Relaxed crystal structures

SnBr2F2 (P4/mmm), relaxed in rev-vdW-DF2:
{"group": "P4/mmm", "cell": {"a": 4.226, "c": 8.446}, "sites": [["Sn", "1a", 0, 0, 0], ["Br", "2g", 0, 0, 0.2915], ["F", "2f", 0, 0.5, 0]]}

ZnSnF6 (R-3), relaxed in rev-vdW-DF2:
{"group": "R-3", "cell": {"a": 5.13, "c": 14.074}, "sites": [["Sn", "3a", 0, 0, 0], ["Zn", "3b", 0, 0, 0.5], ["F", "18f", 0.3029, 0.3293, 0.0822]]}

HgSnF6 (R-3), relaxed in rev-vdW-DF2:
{"group": "R-3", "cell": {"a": 5.271, "c": 15.208}, "sites": [["Sn", "3a", 0, 0, 0], ["Hg", "3b", 0, 0, 0.5], ["F", "18f", 0.314, 0.3019, 0.0764]]}

PdSnF8 (C2/m), relaxed in rev-vdW-DF2:
{"group": "C2/m", "cell": {"a": 9.848, "b": 5.603, "c": 4.807, "beta": 90.48}, "sites": [["Pd", "2a", 0, 0, 0], ["Sn", "2d", 0, 0.5, 0.5], ["F", "4i", 0.1427, 0, 0.7341], ["F", "4i", 0.3378, 0, 0.288], ["F", "8j", 0.0865, 0.2488, 0.2256]]}

PdSnF8 (C2), relaxed in rev-vdW-DF2:
{"group": "C2", "cell": {"a": 9.704, "b": 5.786, "c": 6.944, "beta": 137.99}, "sites": [["Pd", "2a", 0, 0, 0], ["Sn", "2b", 0, 0.2024, 0.5], ["F", "4c", 0.3012, -0.0042, 0.2814], ["F", "4c", 0.9697, 0.2432, 0.7618], ["F", "4c", 0.9704, 0.7859, 0.7699], ["F", "4c", 0.232, 0.0053, 0.7697]]}

AgSnF7 (P-1), relaxed in rev-vdW-DF2:
{"group": "P-1", "cell": {"a": 7.369, "b": 4.088, "c": 4.804, "alpha": 67.92, "beta": 87.44, "gamma": 98.01}, "sites": [["Sn", "1a", 0, 0, 0], ["Ag", "1d", 0.5, 0, 0], ["F", "1c", 0, 0.5, 0], ["F", "2i", 0.2459, 0.9595, 0.1903], ["F", "2i", 0.8669, 0.7804, 0.3921], ["F", "2i", 0.597, 0.2875, 0.212]]}
